Relaxed crystal structures

V2O5 (P4/n), relaxed in r2SCAN+U+rVV10:
{"group": "P4/n", "origin": 2, "cell": {"a": 6.286, "c": 4.273}, "sites": [["V", "2b", 0.25, 0.75, 0.5], ["V", "2c", 0.25, 0.25, 0.1752], ["O", "2c", 0.25, 0.25, 0.8044], ["O", "8g", 0.304, 0.5348, 0.2705]]}

V2O5 (Pnma), relaxed in r2SCAN+rVV10:
{"group": "Pnma", "cell": {"a": 5.288, "b": 11.635, "c": 4.625}, "sites": [["V", "8d", 0.8009, 0.1085, 0.987], ["O", "4c", 0.8708, 0.25, 0.8632], ["O", "8d", 0.5573, 0.139, 0.1896], ["O", "8d", 0.8432, 0.9533, 0.1807]]}

V2O5 (Pbcm), relaxed in r2SCAN+rVV10:
{"group": "Pbcm", "cell": {"a": 4.627, "b": 5.295, "c": 23.114}, "sites": [["V", "8e", 0.2377, 0.1644, 0.07], ["V", "8e", 0.2626, 0.5645, 0.1787], ["O", "4c", 0.1107, 0.25, 0], ["O", "4d", 0.3861, 0.4936, 0.25], ["O", "8e", 0.4375, 0.9205, 0.0542], ["O", "8e", 0.4301, 0.2082, 0.1476], ["O", "8e", 0.0612, 0.8081, 0.1943], ["O", "8e", 0.0695, 0.5225, 0.1012]]}

V2O5 (C2/c), relaxed in r2SCAN+rVV10:
{"group": "C2/c", "cell": {"a": 34.871, "b": 4.626, "c": 5.292, "beta": 94.77}, "sites": [["V", "8f", 0.0466, 0.2376, 0.1899], ["V", "8f", 0.1189, 0.2627, 0.6294], ["V", "8f", 0.2137, 0.263, 0.6794], ["O", "4e", 0, 0.1106, 0.25], ["O", "8f", 0.1663, 0.3864, 0.584], ["O", "8f", 0.036, 0.4375, 0.9401], ["O", "8f", 0.0982, 0.43, 0.2618], ["O", "8f", 0.1293, 0.0614, 0.8788], ["O", "8f", 0.0673, 0.0696, 0.5592], ["O", "8f", 0.2035, 0.0602, 0.9172], ["O", "8f", 0.2657, 0.0692, 0.6654]]}
